Relaxed surfaces of GeSi (F-43m)

Miller indices refer to the conventional cell with roughly a = 5.5 Å. A slab's termination, or an adsorbate's site, needn't be the most stable one. Unless it was free, the lattice is the bulk crystal's, which may come from another functional.

A (511) slab (30 Ge and 30 Si atoms), relaxed in r2SCAN+rVV10 with the first 28 atoms held:
60
Lattice="7.8229 0 0 -1.9557 10.1622 0 0 0 29.07" pbc="T T F"
Si 0 5.269 11.208
Si 3.911 5.269 11.208
Ge 1.956 1.129 11.474
Ge 5.867 1.129 11.474
Si 0 9.033 12.273
Si 3.911 9.033 12.273
Ge 1.956 4.893 12.539
Ge 5.867 4.893 12.539
Si 1.956 2.635 13.337
Si 5.867 2.635 13.337
Ge 1.956 8.657 13.603
Ge 5.867 8.657 13.603
Si 1.956 6.398 14.402
Si 5.867 6.398 14.402
Ge 0 2.258 14.668
Ge 3.911 2.258 14.668
Si 0 0 15.466
Si 3.911 0 15.466
Ge 0 6.022 15.733
Ge 3.911 6.022 15.733
Si 0 3.764 16.531
Si 3.911 3.764 16.531
Ge 0 9.786 16.797
Ge 3.911 9.786 16.797
Si 0 7.528 17.596
Si 3.911 7.528 17.596
Ge 1.956 3.387 17.862
Ge 5.867 3.387 17.862
Si 5.902 1.261 6.926
Ge 1.391 6.101 6.989
Si 1.999 1.338 7.665
Ge -1.023 5.884 7.681
Si 5.903 3.633 7.992
Si 1.936 3.79 8.044
Ge 4.032 0.13 8.14
Ge 7.777 0.157 8.122
Si 1.912 7.815 8.867
Si 5.916 7.892 8.933
Ge 3.933 3.74 9.373
Ge 0.015 3.658 9.464
Si -0.005 1.418 10.204
Si 3.903 1.486 10.164
Ge 3.9 7.543 10.289
Ge 0.027 7.573 10.373
Si 5.872 1.108 18.666
Si 1.954 1.132 18.758
Ge 1.957 7.2 18.895
Ge 5.867 7.179 18.911
Si 5.864 4.849 19.739
Si 1.956 4.945 19.711
Ge -0.038 0.753 20.123
Ge 3.952 0.768 20.11
Si 1.996 8.526 20.912
Si 5.832 8.498 20.966
Ge 0.025 5.082 21.152
Ge 3.883 5.078 21.155
Si 4.697 2.821 21.314
Si 7.032 2.828 21.291
Ge 0.014 7.648 22.094
Ge 3.901 7.597 22.184

A (110) slab (8 Ge and 8 Si atoms), relaxed in r2SCAN+rVV10:
16
Lattice="3.9114 0 0 0 5.5316 0 0 0 27.59" pbc="T T F"
Ge 0 5.401 6.665
Si 1.956 1.021 7.442
Si 0 4.262 8.834
Ge 1.956 2.871 8.908
Ge 0 0.06 10.838
Si 1.956 1.453 10.871
Ge 1.956 2.839 12.83
Si 0 4.221 12.806
Ge 0 0.073 14.76
Si 1.956 1.455 14.784
Si 0 4.218 16.719
Ge 1.956 2.826 16.752
Ge 0 0.105 18.682
Si 1.956 1.497 18.756
Si 0 3.787 20.148
Ge 1.956 2.635 20.925

A (111) slab (5 Ge and 5 Si atoms), relaxed in r2SCAN+rVV10 with the first 2 atoms held:
10
Lattice="3.9114 0 0 -1.9557 3.3874 0 0 0 27.4731" pbc="T T F"
Si 0 2.258 13.337
Ge 1.956 1.129 14.136
Si 1.956 1.129 7.032
Ge 0 0 7.721
Si 0 0 10.148
Ge 0 2.258 10.934
Si 1.956 1.129 16.539
Ge 0 0 17.325
Si 0 0 19.758
Ge 0 2.258 20.443

A (211) slab (28 Ge and 28 Si atoms), relaxed in r2SCAN+rVV10 with the first 24 atoms held:
56
Lattice="7.8229 0 0 0 9.581 0 0 0 28.5788" pbc="T T F"
Si 0 3.992 11.467
Si 3.911 3.992 11.467
Ge 0 6.387 11.467
Ge 3.911 6.387 11.467
Si 1.956 0.798 12.596
Si 5.867 0.798 12.596
Ge 1.956 3.194 12.596
Ge 5.867 3.194 12.596
Ge 0 0 13.725
Ge 3.911 0 13.725
Si 0 7.186 13.725
Si 3.911 7.186 13.725
Si 1.956 3.992 14.854
Si 5.867 3.992 14.854
Ge 1.956 6.387 14.854
Ge 5.867 6.387 14.854
Si 0 0.798 15.983
Si 3.911 0.798 15.983
Ge 0 3.194 15.983
Ge 3.911 3.194 15.983
Ge 1.956 0 17.112
Ge 5.867 0 17.112
Si 1.956 7.186 17.112
Si 5.867 7.186 17.112
Ge 4.54 0.179 6.811
Ge 7.197 0.178 6.807
Si 3.958 7.618 7.529
Si 7.78 7.618 7.528
Si 1.962 3.943 7.646
Ge 5.869 6.317 8.086
Ge 1.958 6.385 8.08
Si 5.873 4.022 8.626
Si 3.932 0.741 9.133
Si 7.806 0.739 9.129
Ge 0.178 3.171 9.145
Ge 3.744 3.172 9.148
Ge 1.956 9.576 10.303
Ge 5.87 0.057 10.355
Si 1.956 7.196 10.361
Si 5.868 7.231 10.376
Si 3.904 3.967 18.213
Ge 3.907 6.388 18.232
Si 0.019 4.017 18.273
Ge 0 6.402 18.257
Si 1.776 0.767 19.419
Si 6.033 0.784 19.445
Ge 1.978 3.162 19.38
Ge 5.88 3.183 19.372
Ge 3.909 9.522 20.002
Si 7.718 7.209 20.531
Si 4.004 7.227 20.554
Ge 0.01 0.055 20.942
Si 4.959 4.551 21.095
Ge 1.971 6.174 21.119
Si 2.698 4.003 21.556
Ge 5.864 6.536 21.996

A (211) slab (14 Ge and 14 Si atoms), relaxed in r2SCAN+rVV10 with the first 14 atoms held:
28
Lattice="3.9114 0 0 0 9.581 0 0 0 29.7079" pbc="T T F"
Ge 1.956 0 11.467
Si 1.956 7.186 11.467
Si 0 3.992 12.596
Ge 0 6.387 12.596
Si 1.956 0.798 13.725
Ge 1.956 3.194 13.725
Ge 0 0 14.854
Si 0 7.186 14.854
Si 1.956 3.992 15.983
Ge 1.956 6.387 15.983
Si 0 0.798 17.112
Ge 0 3.194 17.112
Ge 1.956 0 18.241
Si 1.956 7.186 18.241
Si 0 7.304 7.833
Ge 0 0.257 8.02
Si 1.956 1.671 8.015
Si 1.956 3.886 9.133
Ge 1.956 6.494 9.051
Si 0 0.865 10.388
Ge 0 3.255 10.374
Ge 0 6.356 19.323
Si 0 3.919 19.377
Si 1.956 0.742 20.621
Ge 1.956 3.373 20.684
Ge 0 8.999 21.248
Si 0 6.631 21.75
Ge 1.956 5.361 22.588

A (211) slab (14 Ge and 14 Si atoms), relaxed in r2SCAN+rVV10 with the first 14 atoms held:
28
Lattice="3.9114 0 0 0 9.581 0 0 0 29.7079" pbc="T T F"
Ge 1.956 0 11.467
Si 1.956 7.186 11.467
Si 0 3.992 12.596
Ge 0 6.387 12.596
Si 1.956 0.798 13.725
Ge 1.956 3.194 13.725
Ge 0 0 14.854
Si 0 7.186 14.854
Si 1.956 3.992 15.983
Ge 1.956 6.387 15.983
Si 0 0.798 17.112
Ge 0 3.194 17.112
Ge 1.956 0 18.241
Si 1.956 7.186 18.241
Si 0 7.334 7.835
Si 1.956 1.703 7.923
Ge 0 0.286 8.033
Ge 1.956 6.5 9.045
Si 1.956 3.888 9.128
Si 0 0.87 10.394
Ge 0 3.26 10.372
Ge 0 6.353 19.322
Si 0 3.919 19.377
Si 1.956 0.746 20.624
Ge 1.956 3.371 20.683
Ge 0 9.004 21.253
Si 0 6.635 21.746
Ge 1.956 5.362 22.585

A (531) slab (30 Ge and 30 Si atoms), relaxed in r2SCAN+rVV10 with the first 24 atoms held:
60
Lattice="6.7748 0 0 2.2583 13.3601 0 0 0 27.9252" pbc="T T F"
Ge 2.258 1.909 11.625
Ge 3.387 8.589 11.625
Si 4.517 2.672 11.859
Si 5.646 9.352 11.859
Ge 4.517 4.962 12.56
Ge 5.646 11.642 12.56
Si 6.775 5.726 12.794
Si 7.904 12.406 12.794
Ge 5.646 1.336 13.495
Ge 6.775 8.016 13.495
Si 1.129 2.099 13.729
Si 2.258 8.78 13.729
Ge 1.129 4.39 14.43
Ge 2.258 11.07 14.43
Si 3.387 5.153 14.664
Si 4.517 11.833 14.664
Ge 2.258 0.763 15.365
Ge 3.387 7.443 15.365
Si 4.517 1.527 15.599
Si 5.646 8.207 15.599
Ge 4.517 3.817 16.3
Ge 5.646 10.497 16.3
Si 6.775 4.581 16.534
Si 7.904 11.261 16.534
Ge 2.287 12.676 6.896
Ge 1.902 3.148 7.546
Ge 3.061 10.119 7.593
Si 1.791 0.702 7.735
Si 2.491 7.753 8.243
Si 4.016 3.801 8.502
Si 5.204 10.475 8.532
Ge 4.464 6.195 8.666
Ge 5.694 12.769 8.828
Si 7.021 6.947 8.856
Si 5.741 0.131 8.984
Ge 5.643 2.475 9.696
Ge 6.739 9.141 9.746
Si 1.167 3.254 9.915
Si 2.267 9.912 9.949
Ge 1.129 5.563 10.651
Ge 2.254 12.211 10.718
Si 3.426 6.298 10.898
Si 4.505 12.979 10.945
Ge 6.762 6.851 17.223
Ge 5.612 0.197 17.259
Si 1.125 0.918 17.527
Si 2.242 7.671 17.474
Ge 0.973 3.252 18.249
Ge 2.395 9.941 18.174
Si 3.258 3.953 18.409
Si 4.699 10.632 18.509
Ge 3.691 6.243 18.671
Ge 4.343 12.919 19.309
Si 4.572 0.343 19.467
Si 5.845 6.677 19.468
Ge 4.929 2.792 19.615
Si 7.643 10.598 19.859
Si 6.639 4.324 20.23
Ge 5.687 9.228 20.351
Ge 8.634 12.583 20.81

A (310) slab (15 Ge and 15 Si atoms), relaxed in r2SCAN+rVV10:
30
Lattice="5.5316 0 0 0 8.7462 0 0 0 26.1447" pbc="T T F"
Ge 4.867 0.247 6.763
Ge 3.013 2.246 7.634
Si 2.417 4.649 7.638
Si 3.97 6.707 7.823
Si 1.157 0.781 8.511
Ge 0.178 5.194 8.663
Si 4.145 3.507 9.498
Ge 2.662 7.841 9.547
Ge 5.512 1.713 10.407
Si 1.328 6.133 10.534
Si 4.084 0.004 11.29
Ge 2.762 4.384 11.313
Si 1.35 2.614 12.164
Ge 5.467 7.015 12.238
Ge 2.724 0.875 13.072
Si 4.11 5.248 13.072
Ge 5.467 3.48 13.907
Si 1.35 7.882 13.981
Ge 2.762 6.112 14.832
Si 4.084 1.746 14.855
Si 1.328 4.363 15.611
Ge 5.512 0.036 15.737
Ge 2.662 2.655 16.597
Si 4.145 6.988 16.647
Ge 0.178 5.301 17.482
Si 1.157 0.968 17.634
Si 3.97 3.788 18.322
Si 2.417 5.847 18.507
Ge 3.013 8.249 18.511
Ge 4.867 1.502 19.381

A (511) slab (30 Ge and 30 Si atoms), relaxed in r2SCAN+rVV10 with the first 30 atoms held:
60
Lattice="7.8229 0 0 -1.9557 10.1622 0 0 0 29.8684" pbc="T T F"
Ge 1.956 4.893 11.208
Ge 5.867 4.893 11.208
Si 1.956 2.635 12.007
Si 5.867 2.635 12.007
Ge 1.956 8.657 12.273
Ge 5.867 8.657 12.273
Si 1.956 6.398 13.071
Si 5.867 6.398 13.071
Ge 0 2.258 13.337
Ge 3.911 2.258 13.337
Si 0 0 14.136
Si 3.911 0 14.136
Ge 0 6.022 14.402
Ge 3.911 6.022 14.402
Si 0 3.764 15.2
Si 3.911 3.764 15.2
Ge 0 9.786 15.466
Ge 3.911 9.786 15.466
Si 0 7.528 16.265
Si 3.911 7.528 16.265
Ge 1.956 3.387 16.531
Ge 5.867 3.387 16.531
Si 1.956 1.129 17.329
Si 5.867 1.129 17.329
Ge 1.956 7.151 17.596
Ge 5.867 7.151 17.596
Si 1.956 4.893 18.394
Si 5.867 4.893 18.394
Ge 0 0.753 18.66
Ge 3.911 0.753 18.66
Ge 4.794 10.101 6.89
Ge 0.554 3.68 7.805
Si 2.186 8.907 7.957
Si 5.84 8.376 8.119
Ge 2.963 3.268 8.458
Si -0.104 1.44 8.705
Si 3.821 1.018 8.886
Ge 0.173 7.635 8.894
Ge 3.875 7.514 9.107
Si 0.072 5.213 9.731
Si 3.885 5.152 9.835
Ge 1.785 1.052 10.199
Ge 5.839 1.141 10.165
Si 0.004 8.966 10.947
Si 3.931 9.042 10.982
Si 5.871 8.661 19.453
Si 1.948 8.628 19.575
Ge 3.922 4.534 19.736
Ge -0.011 4.592 19.668
Si -0.053 2.374 20.456
Si 3.982 2.265 20.56
Ge -0.081 8.241 20.898
Ge 3.968 8.276 20.917
Ge 1.899 1.587 21.517
Si -0.74 5.969 21.464
Si 4.711 5.99 21.485
Ge 5.906 2.3 22.044
Si 6.807 0.057 22.087
Si -0.725 9.846 22.654
Ge 5.945 4.738 23.328

A (221) slab (15 Ge and 15 Si atoms), relaxed in r2SCAN+rVV10 with the first 12 atoms held:
30
Lattice="3.9114 0 0 0 11.7343 0 0 0 27.2681" pbc="T T F"
Ge 0 1.304 11.099
Si 0 5.867 11.56
Ge 1.956 4.563 12.021
Si 1.956 9.127 12.482
Ge 0 7.823 12.943
Si 0 0.652 13.404
Ge 1.956 11.082 13.865
Si 1.956 3.911 14.325
Ge 0 2.608 14.786
Si 0 7.171 15.247
Ge 1.956 5.867 15.708
Si 1.956 10.431 16.169
Ge 0 11.526 7.264
Si 1.956 1.134 7.647
Si 0 4.596 7.6
Ge 1.956 3.404 8.298
Ge 0 6.431 9.146
Si 1.956 7.745 9.194
Si 0 11.124 9.649
Ge 1.956 9.858 10.202
Si 1.956 2.6 10.616
Ge 0 9.116 16.618
Si 0 2.069 17.131
Ge 1.956 0.738 17.496
Si 1.956 4.97 17.995
Ge 0 3.791 18.82
Ge 1.956 7.156 18.89
Si 0 8.518 18.993
Si 1.956 11.163 19.446
Ge 0 10.351 20.589

A (210) slab (26 Ge and 26 Si atoms), relaxed in r2SCAN+rVV10 with the first 26 atoms held:
52
Lattice="6.7748 0 0 -2.2583 10.0993 0 0 0 29.9798" pbc="T T F"
Si 0 1.515 11.279
Si 2.258 6.565 11.279
Ge 4.517 1.01 11.898
Ge 0 6.06 11.898
Si 3.387 3.03 12.516
Si -1.129 8.079 12.516
Ge 1.129 2.525 13.135
Ge 3.387 7.574 13.135
Si 0 4.545 13.753
Si 2.258 9.594 13.753
Ge 4.517 4.04 14.371
Ge 0 9.089 14.371
Si 1.129 1.01 14.99
Si 3.387 6.06 14.99
Ge 5.646 0.505 15.608
Ge 1.129 5.555 15.608
Si 4.517 2.525 16.227
Si 0 7.574 16.227
Ge 2.258 2.02 16.845
Ge 4.517 7.07 16.845
Si 1.129 4.04 17.464
Si 3.387 9.089 17.464
Ge 5.646 3.535 18.082
Ge 1.129 8.584 18.082
Si 2.258 0.505 18.701
Si 4.517 5.555 18.701
Ge 0.482 0.284 7.022
Si 1.518 6.158 7.716
Si 5.383 1.505 8.009
Ge 2.913 1.616 7.995
Ge -0.615 6.686 8.542
Si 4.686 8.623 8.702
Si 1.995 3.866 8.752
Ge 2.357 7.96 9.292
Ge -0.171 3.046 9.43
Si 3.482 0.032 9.913
Si 5.503 5.03 10.09
Ge 3.263 4.521 10.677
Ge -1.052 9.605 10.658
Ge 0.001 0.021 19.343
Ge 2.275 5 19.339
Si 5.621 2.046 20.049
Si 1.251 7.128 19.967
Ge -1.026 6.546 20.523
Ge 3.331 1.439 20.652
Si -1.836 8.659 21.225
Si 2.098 3.555 21.287
Si 0.626 9.276 21.706
Si 5.252 4.708 21.944
Ge 2.59 7.766 22.035
Ge -0.093 2.778 22.144
Ge 3.121 5.175 22.886

A (311) slab (9 Ge and 9 Si atoms), relaxed in r2SCAN+rVV10 with the first 8 atoms held:
18
Lattice="3.9114 0 0 -1.9557 6.4864 0 0 0 28.4936" pbc="T T F"
Ge 1.956 0.59 11.537
Si 0 4.717 11.954
Ge 1.956 4.128 13.204
Si 1.956 1.769 13.621
Ge 0 1.179 14.872
Si 1.956 5.307 15.289
Ge 0 4.717 16.54
Si 0 2.359 16.957
Ge 0.004 0.084 7.98
Si 1.96 1.503 7.969
Si 1.959 3.898 8.48
Ge 0.003 3.567 9.862
Si 0 1.181 10.251
Ge 1.956 1.782 18.214
Si 0 5.885 18.625
Ge 1.956 5.498 19.952
Si 1.956 2.929 20.384
Ge 0 1.667 21.152

A (100) slab (12 Ge and 12 Si atoms), relaxed in r2SCAN+rVV10 with the first 8 atoms held:
24
Lattice="3.9114 0 0 0 7.8229 0 0 0 29.1119" pbc="T T F"
Si 0 1.956 12.482
Si 0 5.867 12.482
Ge 1.956 1.956 13.865
Ge 1.956 5.867 13.865
Si 1.956 0 15.247
Si 1.956 3.911 15.247
Ge 0 0 16.63
Ge 0 3.911 16.63
Si 0 2.477 6.861
Si 0 4.656 7.581
Ge 1.956 2.04 8.257
Ge 1.956 5.792 8.283
Si 1.956 0.017 9.594
Si 1.956 3.849 9.823
Ge 0 7.817 11.028
Ge 0 3.915 11.163
Si 0 5.863 17.948
Si 0 1.963 18.086
Ge 1.956 5.959 19.285
Ge 1.956 1.928 19.527
Si 1.956 4.007 20.804
Si 1.956 7.734 20.894
Ge 0 5.075 21.654
Ge 0 7.429 22.362

A (311) slab (18 Ge and 18 Si atoms), relaxed in r2SCAN+rVV10 with the first 16 atoms held:
36
Lattice="6.7748 0 0 2.2583 7.4898 0 0 0 28.9106" pbc="T T F"
Ge 4.517 0.681 11.954
Ge 5.646 4.426 11.954
Si 2.258 1.362 12.37
Si 3.387 5.107 12.37
Ge 2.258 3.404 13.621
Ge 3.387 7.149 13.621
Si 5.646 0.34 14.038
Si 6.775 4.085 14.038
Ge 5.646 2.383 15.289
Ge 6.775 6.128 15.289
Si 3.387 3.064 15.706
Si 4.517 6.809 15.706
Ge 2.258 1.362 16.957
Ge 3.387 5.107 16.957
Si 6.775 2.043 17.374
Si 7.904 5.788 17.374
Ge 6.987 1.07 6.946
Si 4.896 0.542 7.838
Si 6.575 3.7 7.943
Ge 5.779 6.158 8.425
Ge 4.343 2.706 8.574
Si 3.436 7.197 8.825
Si 1.985 3.556 9.1
Ge 1.147 1.662 10.295
Ge 2.287 5.581 10.281
Si 5.612 2.363 10.685
Si 6.769 6.14 10.675
Ge 5.625 0.338 18.58
Ge 6.769 4.093 18.657
Si 3.413 1.063 19.048
Si 4.448 4.771 19.104
Ge 4.388 6.93 20.2
Si 6.978 0.771 20.511
Ge 3.565 2.983 20.479
Si 1.011 3.07 20.607
Ge 5.815 2.346 22.015

A (210) slab (26 Ge and 26 Si atoms), relaxed in r2SCAN+rVV10 with the first 26 atoms held:
52
Lattice="6.7748 0 0 -2.2583 10.0993 0 0 0 29.9798" pbc="T T F"
Ge 4.517 1.01 11.279
Ge 0 6.06 11.279
Si 3.387 3.03 11.898
Si -1.129 8.079 11.898
Ge 1.129 2.525 12.516
Ge 3.387 7.574 12.516
Si 0 4.545 13.135
Si 2.258 9.594 13.135
Ge 4.517 4.04 13.753
Ge 0 9.089 13.753
Si 1.129 1.01 14.371
Si 3.387 6.06 14.371
Ge 5.646 0.505 14.99
Ge 1.129 5.555 14.99
Si 4.517 2.525 15.608
Si 0 7.574 15.608
Ge 2.258 2.02 16.227
Ge 4.517 7.07 16.227
Si 1.129 4.04 16.845
Si 3.387 9.089 16.845
Ge 5.646 3.535 17.464
Ge 1.129 8.584 17.464
Si 2.258 0.505 18.082
Si 4.517 5.555 18.082
Ge 0 0 18.701
Ge 2.258 5.05 18.701
Si 5.968 1.25 7.142
Si 2.425 3.721 7.853
Ge 3.833 1.758 7.995
Ge -0.718 7.357 8.119
Si 4.149 9.026 8.061
Ge 0.194 2.99 8.664
Ge 1.91 8.017 8.769
Si -1.071 5.116 9.319
Si 1.022 10.093 9.473
Ge 3.42 4.52 9.942
Ge -1.247 9.595 10.078
Si -0.029 1.604 10.646
Si 2.266 6.535 10.637
Si 5.759 2.043 19.32
Si 1.092 7.077 19.313
Ge 3.509 1.529 19.901
Ge -1.177 6.575 19.998
Si 2.386 3.51 20.561
Si 4.471 8.701 20.687
Ge 0.199 2.757 21.265
Ge 2.115 8.03 21.292
Si 0.587 9.94 21.415
Si -0.68 5.029 21.879
Ge 3.534 5.038 22.065
Ge 0.73 0.306 22.4
Si 1.577 6.222 22.894

A (210) slab (26 Ge and 26 Si atoms), relaxed in r2SCAN+rVV10:
52
Lattice="5.5316 0 0 0 12.3691 0 0 0 29.9798" pbc="T T F"
Si 4.839 2.608 7.198
Ge 2.076 6.45 7.425
Ge 5.335 0.41 7.996
Si 1.071 4.155 8.183
Si 4.66 10.491 8.447
Ge 0.182 8.223 8.611
Ge 2.899 2.627 8.761
Si 3.864 6.717 9.277
Si 1.677 0.648 9.413
Ge 2.867 11.003 9.99
Ge 5.388 4.974 10.087
Si 1.313 9.236 10.58
Si 4.116 3.099 10.753
Ge 0.064 1.237 11.225
Ge 2.74 7.412 11.271
Si 1.32 5.591 11.888
Si 4.199 11.741 11.875
Ge 0.011 9.877 12.494
Ge 2.69 3.722 12.556
Si 4.135 8.039 13.124
Si 1.343 1.851 13.16
Ge 2.761 0.001 13.71
Ge 5.514 6.186 13.78
Si 4.104 4.345 14.386
Si 1.389 10.504 14.351
Ge 5.464 2.474 14.99
Ge 2.772 8.658 14.99
Si 4.104 0.603 15.593
Si 1.389 6.812 15.629
Ge 5.514 11.131 16.2
Ge 2.761 4.947 16.27
Si 1.343 3.097 16.82
Si 4.135 9.278 16.856
Ge 2.69 1.226 17.423
Ge 0.011 7.44 17.485
Si 4.199 5.575 18.105
Si 1.32 11.726 18.092
Ge 2.74 9.905 18.709
Ge 0.064 3.711 18.755
Si 4.116 1.849 19.227
Si 1.313 8.081 19.4
Ge 5.388 12.343 19.893
Ge 2.867 6.313 19.99
Si 1.677 4.299 20.566
Si 3.864 10.6 20.702
Ge 2.899 2.32 21.219
Ge 0.182 9.094 21.369
Si 4.66 6.825 21.533
Si 1.071 0.792 21.797
Ge 5.335 4.537 21.984
Ge 2.076 10.866 22.555
Si 4.839 2.339 22.782

A (210) slab (13 Ge and 13 Si atoms), relaxed in r2SCAN+rVV10 with the first 12 atoms held:
26
Lattice="5.5316 0 0 -2.7658 6.1845 0 0 0 29.3613" pbc="T T F"
Ge 0 1.237 11.279
Si 1.383 5.566 11.898
Ge 2.766 3.711 12.516
Si 1.383 1.855 13.135
Ge 2.766 0 13.753
Si -1.383 4.329 14.371
Ge 0 2.474 14.99
Si 4.149 0.618 15.608
Ge 2.766 4.948 16.227
Si 1.383 3.092 16.845
Ge 2.766 1.237 17.464
Si -1.383 5.566 18.082
Si -0.874 2.472 7.007
Ge 5.041 0.248 7.869
Si 1.106 4.118 8.101
Ge 2.825 2.498 8.723
Si 1.401 0.58 9.372
Ge -0.014 4.915 10.071
Si 4.113 3.073 10.672
Ge 0.023 3.724 18.688
Si 4.142 1.889 19.318
Ge 5.513 0.036 19.983
Si 1.314 4.325 20.626
Ge 2.989 2.661 21.299
Si 1.883 0.388 21.451
Ge -0.427 4.413 22.428

A (110) slab (11 Ge and 11 Si atoms), relaxed in r2SCAN+rVV10 with the first 6 atoms held:
22
Lattice="3.9114 0 0 0 5.5316 0 0 0 33.4572" pbc="T T F"
Ge 0 0 14.773
Si 1.956 1.383 14.773
Ge 1.956 2.766 16.729
Si 0 4.149 16.729
Ge 0 0 18.684
Si 1.956 1.383 18.684
Ge 0 5.33 6.664
Si 1.956 0.951 7.441
Si 0 4.194 8.836
Ge 1.956 2.803 8.905
Ge 0 5.524 10.84
Si 1.956 1.384 10.867
Ge 1.956 2.773 12.824
Si 0 4.156 12.81
Ge 1.956 2.773 20.633
Si 0 4.156 20.647
Si 1.956 1.384 22.59
Ge 0 5.524 22.617
Ge 1.956 2.803 24.552
Si 0 4.194 24.621
Si 1.956 0.951 26.016
Ge 0 5.33 26.793

A (210) slab (36 Ge and 36 Si atoms), relaxed in r2SCAN+rVV10 with the first 22 atoms held:
72
Lattice="6.7748 0 0 -2.2583 10.0993 0 0 0 36.1643" pbc="T T F"
Si 1.129 1.01 14.99
Si 3.387 6.06 14.99
Ge 5.646 0.505 15.608
Ge 1.129 5.555 15.608
Si 4.517 2.525 16.227
Si 0 7.574 16.227
Ge 2.258 2.02 16.845
Ge 4.517 7.07 16.845
Si 1.129 4.04 17.464
Si 3.387 9.089 17.464
Ge 5.646 3.535 18.082
Ge 1.129 8.584 18.082
Si 2.258 0.505 18.701
Si 4.517 5.555 18.701
Ge 0 0 19.319
Ge 2.258 5.05 19.319
Si 5.646 2.02 19.938
Si 1.129 7.07 19.938
Ge 3.387 1.515 20.556
Ge -1.129 6.565 20.556
Si 2.258 3.535 21.174
Si 4.517 8.584 21.174
Ge 0.462 0.3 7.026
Si 1.512 6.154 7.72
Si 5.361 1.516 8.028
Ge 2.898 1.653 7.992
Ge -0.622 6.681 8.543
Si 4.69 8.622 8.695
Si 1.979 3.891 8.779
Ge 2.36 7.962 9.275
Ge -0.184 3.055 9.449
Si 3.492 0.026 9.872
Si 5.475 5.036 10.098
Ge -1.035 9.601 10.645
Ge 3.231 4.561 10.716
Si 0.028 1.503 11.276
Si 2.235 6.636 11.305
Ge 4.54 0.961 11.851
Ge -0.034 6.084 11.897
Si 3.389 2.991 12.502
Si -1.135 8.102 12.524
Ge 1.139 2.516 13.14
Ge 3.38 7.603 13.157
Si 0.007 4.545 13.747
Si 2.246 9.607 13.757
Ge 4.518 4.03 14.356
Ge -0.001 9.094 14.38
Ge -0.006 3.025 21.795
Ge 2.267 8.073 21.798
Si -1.128 5.047 22.404
Si 1.143 10.094 22.412
Ge 3.389 4.54 23.032
Ge -1.122 9.627 23.002
Si -0.028 1.515 23.655
Si 2.276 6.572 23.672
Ge 0.005 6.099 24.231
Ge 4.502 0.923 24.325
Si -1.135 8.129 24.849
Si 3.401 2.98 24.859
Ge 1.146 2.482 25.513
Ge 3.409 7.59 25.543
Si 0.119 4.629 26.118
Si 2.233 9.579 26.292
Ge 4.628 4 26.673
Ge -0.07 8.999 26.834
Si 3.827 6.104 27.401
Si 0.968 1.03 27.466
Si -0.498 6.718 27.871
Si 4.142 2.182 28.119
Ge 1.477 5.226 28.199
Ge 5.567 0.257 28.36
Ge 2.007 2.651 29.047

A (210) slab (18 Ge and 18 Si atoms), relaxed in r2SCAN+rVV10 with the first 10 atoms held:
36
Lattice="5.5316 0 0 -2.7658 6.1845 0 0 0 35.5459" pbc="T T F"
Ge 0 2.474 14.99
Si 4.149 0.618 15.608
Ge 2.766 4.948 16.227
Si 1.383 3.092 16.845
Ge 2.766 1.237 17.464
Si -1.383 5.566 18.082
Ge 0 3.711 18.701
Si 4.149 1.855 19.319
Ge 0 0 19.938
Si 1.383 4.329 20.556
Si -0.856 2.492 7.007
Ge 5.05 0.262 7.857
Si 1.111 4.117 8.1
Ge 2.842 2.508 8.719
Si 1.425 0.582 9.349
Ge -0.008 4.913 10.073
Si 4.106 3.081 10.685
Ge 0.019 1.247 11.239
Si 1.403 5.572 11.888
Ge 2.756 3.711 12.543
Si 1.377 1.852 13.132
Ge 2.775 0.006 13.744
Si -1.374 4.334 14.375
Ge 2.76 2.47 21.172
Si 1.375 0.617 21.799
Ge 0 4.951 22.411
Si -1.375 3.09 23.012
Ge -0.009 1.234 23.661
Si 1.367 5.561 24.29
Ge 2.793 3.721 24.863
Si 1.376 1.893 25.505
Ge 2.733 0.035 26.186
Si -1.463 4.318 26.813
Ge 0.217 2.659 27.485
Si 4.644 0.38 27.644
Ge 2.33 4.401 28.615

A (210) slab (36 Ge and 36 Si atoms), relaxed in r2SCAN+rVV10 with the first 22 atoms held:
72
Lattice="6.7748 0 0 -2.2583 10.0993 0 0 0 36.1643" pbc="T T F"
Ge 5.646 0.505 14.99
Ge 1.129 5.555 14.99
Si 4.517 2.525 15.608
Si 0 7.574 15.608
Ge 2.258 2.02 16.227
Ge 4.517 7.07 16.227
Si 1.129 4.04 16.845
Si 3.387 9.089 16.845
Ge 5.646 3.535 17.464
Ge 1.129 8.584 17.464
Si 2.258 0.505 18.082
Si 4.517 5.555 18.082
Ge 0 0 18.701
Ge 2.258 5.05 18.701
Si 5.646 2.02 19.319
Si 1.129 7.07 19.319
Ge 3.387 1.515 19.938
Ge -1.129 6.565 19.938
Si 2.258 3.535 20.556
Si 4.517 8.584 20.556
Ge 0 3.03 21.174
Ge 2.258 8.079 21.174
Si 5.96 1.238 7.16
Si 2.414 3.706 7.819
Ge 3.822 1.749 8.003
Ge -0.711 7.367 8.121
Si 4.147 9.031 8.084
Ge 0.2 2.974 8.667
Ge 1.898 8.043 8.774
Si -1.055 5.113 9.299
Si 3.27 0.008 9.504
Ge 3.425 4.55 9.88
Ge -1.252 9.574 10.116
Si 2.256 6.536 10.613
Si -0.027 1.601 10.666
Ge 4.5 1.057 11.303
Ge 0.013 6.005 11.28
Si 3.402 3.106 11.846
Si -1.137 8.026 11.924
Ge 1.157 2.536 12.521
Ge 3.369 7.561 12.494
Si 2.26 9.597 13.131
Si -0.005 4.525 13.154
Ge 4.507 4.046 13.751
Ge 0.001 9.084 13.753
Si 1.137 1.01 14.369
Si 3.379 6.062 14.369
Si 3.387 0.008 21.809
Si 5.644 5.043 21.783
Ge 3.394 4.532 22.408
Ge -1.138 9.595 22.421
Si -0.006 1.526 23.033
Si 2.266 6.544 23.008
Ge 0.008 6.052 23.626
Ge 4.518 1.037 23.667
Si 3.372 3.065 24.303
Si -1.116 8.054 24.271
Ge 1.115 2.535 24.899
Ge 3.389 7.509 24.873
Si -0.046 4.563 25.499
Si 2.391 9.582 25.479
Ge 0.137 9.096 26.08
Ge 4.47 4.058 26.211
Si 1.266 0.975 26.742
Si 3.332 6.169 26.893
Ge 5.851 0.212 27.428
Ge 0.977 5.501 27.485
Si -0.54 7.418 27.6
Si 4.976 2.484 28.066
Ge 2.413 2.501 28.251
Ge 4.119 7.885 28.582
Si 0.448 3.677 29.075
